Relaxed structures from a DFT study of interstitial H in amorphous In-Ga-Zn oxide (In:Ga:Zn = 2:1:1)

They can include metastable forms and reference structures, such as a clean host or a free molecule. Learned potentials proposed many of the starting structures, and made any amorphous part.

A periodic cell (Ga18HIn36O99Zn18, charge -1), relaxed in r2SCAN:
172
Lattice="12.999 0 0 0 12.999 0 0 0 12.999" pbc="T T T"
O 4.264 7.661 0.041
O 5.535 10.045 0.019
In 7.465 9.349 0.069
In 6.627 0.489 0.214
Zn 0.966 1.001 0.174
In 10.358 4.662 0.389
O 9.567 9.468 0.385
O 0.416 10.091 0.4
O 7.884 11.751 0.38
In 3.521 2.752 0.637
H 3.383 0.132 0.651
In 0.564 4.662 0.735
O 10.784 12.223 0.845
In 10.58 1.272 0.915
In 6.57 3.753 0.857
O 8.4 4.911 0.861
O 4.599 4.5 1.079
In 12.879 8.081 1.088
O 5.421 1.801 1.284
O 11.84 3.258 1.398
In 2.266 10.901 1.39
O 12.11 6.082 1.48
Ga 7.98 6.586 1.644
O 0.838 12.684 1.626
O 8.487 0.979 1.7
Zn 3.59 8.196 1.775
Zn 5.451 10.861 1.758
O 1.76 7.618 1.924
In 12.246 11.181 1.876
Ga 8.397 12.106 2.155
O 7.54 8.892 2.34
O 3.946 12.129 2.27
O 9.629 6.905 2.388
In 9.672 9.05 2.448
O 11.792 9.162 2.503
O 2.94 2.027 2.671
O 1.597 4.745 2.69
O 6.677 11.959 2.808
Zn 4.723 0.874 2.89
O 7.202 3.714 2.895
O 6.592 6.47 2.899
O 4.789 9.225 2.927
O 11.012 1.241 3
Zn 1.544 0.624 3.144
O 9.617 11.165 3.148
Ga 11.888 2.847 3.211
In 11.262 6.204 3.437
Ga 1.71 6.506 3.38
In 8.019 1.951 3.515
Ga 6.263 8.257 3.556
Ga 2.096 3.312 3.731
Zn 3.759 10.796 3.869
O 0.491 2.316 4.026
O 12.532 11.354 4.026
O 11.139 4.246 4.056
Ga 6.956 5.069 4.093
O 0.108 6.783 4.226
O 6.038 1.346 4.28
O 3.19 6.822 4.386
In 10.789 12.702 4.402
O 8.625 0.181 4.621
O 9.905 8.758 4.592
O 2.129 12.848 4.749
Zn 11.629 9.702 4.836
O 2.565 9.732 4.954
In 6.62 12.305 4.959
O 9.049 2.816 5.131
Zn 8.979 10.419 5.072
O 4.666 11.825 5.241
O 2.862 3.637 5.331
O 5.613 4.564 5.252
O 8.222 5.774 5.271
Zn 3.824 5.314 5.397
O 5.864 7.882 5.357
O 7.153 10.28 5.37
In 1.147 11.156 5.502
Zn 5.505 2.66 5.616
O 10.928 6.373 5.77
Zn 9.252 7.422 5.816
O 10.485 11.207 5.916
Zn 0.007 1.972 5.97
In 10.152 4.372 5.974
Ga 12.675 7.022 6.011
In 3.702 8.256 5.969
Ga 3.47 12.963 6.036
O 11.67 0.604 6.069
O 12.687 8.836 6.199
In 8.588 1.329 6.455
Zn 6.751 6.446 6.501
O 4.298 1.456 6.763
Ga 6.691 9.363 6.884
O 11.904 3.359 7.036
O 7.146 12.794 7.027
O 1.391 1.431 7.141
O 6.909 2.434 7.077
Zn 2.73 2.748 7.09
O 0.74 6.098 7.139
O 3.759 6.347 7.113
O 2.684 11.809 7.24
O 8.018 8.031 7.262
O 0.067 11.409 7.305
Ga 11.32 12.174 7.348
O 5.022 9.024 7.641
O 9.058 4.329 7.748
O 2.363 8.842 7.794
Zn 0.515 9.523 7.813
O 9.83 0.552 7.891
O 6.376 5.409 8.035
Zn 11.307 1.917 8.246
Ga 7.283 3.827 8.201
In 5.763 0.939 8.352
In -0.001 4.648 8.438
In 2.241 6.885 8.514
O 7.301 10.329 8.506
O 2.587 4.029 8.553
In 4.492 4.878 8.627
In 3.626 10.444 8.586
O 10.365 10.999 8.627
In 8.512 12.057 8.582
In 1.313 12.909 8.557
O 12.225 0.278 9.057
O 5.392 2.967 9.13
O 11.197 5.475 9.13
O 4.784 12.185 9.216
In 8.352 8.713 9.388
Ga 9.659 4.476 9.524
Zn 5.248 7.852 9.552
O 12.933 9.207 9.584
O 7.36 0.352 9.79
O 10.447 2.737 9.824
Ga 11.273 9.889 9.757
O 0.321 3.162 9.857
O 7.929 3.605 9.942
O 0.836 6.215 9.871
O 2.006 11.315 9.887
O 3.975 6.416 9.99
O 2.411 1.013 10.052
O 10.264 8.394 10.073
O 7.023 7.388 10.201
O 4.784 9.614 10.355
In 2.284 3.02 10.462
In 6.269 11.257 10.521
Ga 11.617 12.862 10.739
In 8.696 1.815 10.842
In 11.387 6.687 10.771
Zn 5.922 3.277 10.956
O 9.802 0 11.085
O 9.394 5.653 11.115
O 8.058 10.233 11.073
In 3.448 12.55 11.087
O 2.348 8.488 11.213
O 11.714 11.045 11.197
In 11.926 2.915 11.335
In 0.956 10.07 11.295
Ga 7.627 6.186 11.498
Ga 1.386 6.955 11.461
O 3.94 3.514 11.585
O 5.398 12.612 11.836
O 6.235 5.035 11.88
O 12.373 0.97 12.04
O 12.729 7.687 12.023
O 11.978 4.871 12.073
Ga 4.007 9.245 12.053
O 7.104 2.282 12.228
In 4.187 5.676 12.333
In 9.701 11.22 12.286
O 2.923 10.831 12.371
O 10.026 2.665 12.485
O 2.029 5.662 12.553
O 2.976 0.68 12.948
O 1.439 2.891 12.928
O 7.598 7.291 12.989

A periodic cell (Ga18HIn36O99Zn18, charge -1), relaxed in HSE06:
172
Lattice="12.999 0 0 0 12.999 0 0 0 12.999" pbc="T T T"
O 4.26 7.662 0.028
O 5.543 10.044 0.023
O 1.416 2.89 0.091
In 7.456 9.349 0.064
In 6.609 0.508 0.183
Zn 0.961 0.991 0.185
O 0.404 10.088 0.341
In 10.323 4.585 0.403
O 9.522 9.518 0.399
O 7.879 11.817 0.377
H 3.362 0.133 0.645
In 3.501 2.75 0.64
In 0.559 4.684 0.754
O 10.814 12.241 0.838
In 6.564 3.761 0.869
O 8.389 4.93 0.856
In 10.555 1.27 0.961
O 4.598 4.484 1.06
In 12.898 8.083 1.059
O 5.426 1.811 1.263
O 11.768 3.258 1.431
In 2.278 10.849 1.375
O 12.144 6.093 1.491
Ga 7.992 6.621 1.649
O 0.853 12.66 1.629
O 8.499 0.992 1.742
Zn 3.553 8.244 1.752
Zn 5.427 10.873 1.758
O 1.745 7.594 1.922
In 12.269 11.174 1.853
Ga 8.38 12.122 2.161
O 7.563 8.821 2.336
O 3.948 12.159 2.267
O 9.65 6.905 2.393
In 9.69 9.051 2.441
O 11.786 9.177 2.416
O 2.96 2.035 2.687
O 1.585 4.754 2.713
O 6.682 11.934 2.824
Zn 4.747 0.881 2.877
O 7.227 3.708 2.89
O 6.591 6.447 2.885
O 4.805 9.215 2.924
O 11.027 1.225 3.026
Zn 1.617 0.594 3.124
O 9.606 11.171 3.135
Ga 11.884 2.838 3.233
In 11.276 6.181 3.419
Ga 1.691 6.513 3.392
In 8.025 1.954 3.538
Ga 6.251 8.225 3.539
Ga 2.085 3.31 3.726
Zn 3.764 10.777 3.855
O 0.488 2.324 4.032
O 12.521 11.322 4.027
O 11.138 4.243 4.07
Ga 6.958 5.061 4.086
O 0.087 6.792 4.234
O 6.059 1.344 4.278
O 3.156 6.833 4.415
In 10.795 12.688 4.406
O 8.629 0.178 4.633
O 9.912 8.767 4.584
O 2.113 12.874 4.785
Zn 11.608 9.721 4.925
O 2.575 9.75 4.99
Zn 8.973 10.428 5.029
In 6.62 12.306 4.96
O 9.052 2.81 5.151
O 5.612 4.549 5.23
O 4.67 11.834 5.213
O 2.868 3.641 5.313
O 8.209 5.778 5.265
O 5.861 7.882 5.342
Zn 3.83 5.318 5.383
O 7.162 10.306 5.4
In 1.149 11.169 5.482
Zn 5.516 2.651 5.619
O 10.916 6.356 5.778
Zn 9.253 7.42 5.801
O 10.474 11.211 5.921
Zn 0.006 1.962 5.974
In 10.162 4.363 5.98
Ga 12.658 7.001 6.019
In 3.713 8.264 5.969
Ga 3.488 12.945 6.036
O 11.673 0.589 6.067
O 12.663 8.804 6.244
In 8.581 1.317 6.455
Zn 6.759 6.463 6.499
O 4.31 1.438 6.76
Ga 6.701 9.383 6.896
Zn 2.738 2.734 7.045
O 7.143 12.799 7.03
O 6.917 2.429 7.089
O 11.898 3.362 7.058
O 0.728 6.067 7.131
O 3.788 6.354 7.105
O 1.365 1.462 7.189
O 2.696 11.817 7.249
O 8.015 8.045 7.261
O 0.078 11.399 7.278
Ga 11.33 12.171 7.348
O 5.022 9.058 7.617
O 9.078 4.332 7.753
O 2.378 8.827 7.811
Zn 0.532 9.517 7.823
O 9.824 0.557 7.882
O 6.395 5.39 8.017
Ga 7.31 3.823 8.194
Zn 11.301 1.907 8.251
In 5.773 0.94 8.358
O 2.651 4.02 8.509
In 12.971 4.665 8.461
In 2.259 6.855 8.47
O 7.318 10.336 8.517
In 1.316 12.901 8.546
In 4.527 4.884 8.622
In 3.63 10.449 8.579
O 10.362 11.01 8.623
In 8.515 12.066 8.576
O 12.226 0.258 9.048
O 5.388 2.955 9.145
O 11.197 5.486 9.178
O 4.797 12.182 9.212
In 8.344 8.721 9.392
Ga 9.664 4.468 9.53
Zn 5.237 7.854 9.576
O 12.926 9.259 9.597
O 7.37 0.35 9.783
O 10.47 2.743 9.842
O 0.885 6.208 9.831
Ga 11.258 9.903 9.769
O 0.364 3.221 9.897
O 7.946 3.581 9.93
O 2.013 11.319 9.872
O 2.423 0.996 10.036
O 3.983 6.405 9.97
O 10.248 8.405 10.069
O 7.023 7.398 10.194
In 2.347 3.004 10.356
O 4.779 9.618 10.352
In 6.267 11.258 10.513
Ga 11.609 12.864 10.735
In 8.703 1.813 10.845
In 11.304 6.684 10.824
Zn 5.914 3.283 10.965
O 9.799 0.015 11.083
O 9.357 5.655 11.096
O 8.038 10.247 11.084
In 3.451 12.548 11.082
O 2.332 8.483 11.237
O 11.66 11.058 11.202
In 11.949 2.911 11.341
In 0.981 10.078 11.277
Ga 1.369 6.944 11.43
Ga 7.602 6.195 11.5
O 3.902 3.509 11.588
O 5.398 12.612 11.817
O 6.212 5.046 11.874
O 12.417 0.976 11.99
O 12.704 7.632 12.011
O 11.928 4.844 12.106
Ga 4.002 9.25 12.051
O 7.114 2.294 12.229
In 4.161 5.674 12.347
O 2.93 10.843 12.342
In 9.685 11.255 12.299
O 10.031 2.62 12.491
O 2.01 5.667 12.544
O 2.974 0.682 12.938
O 7.615 7.301 12.979
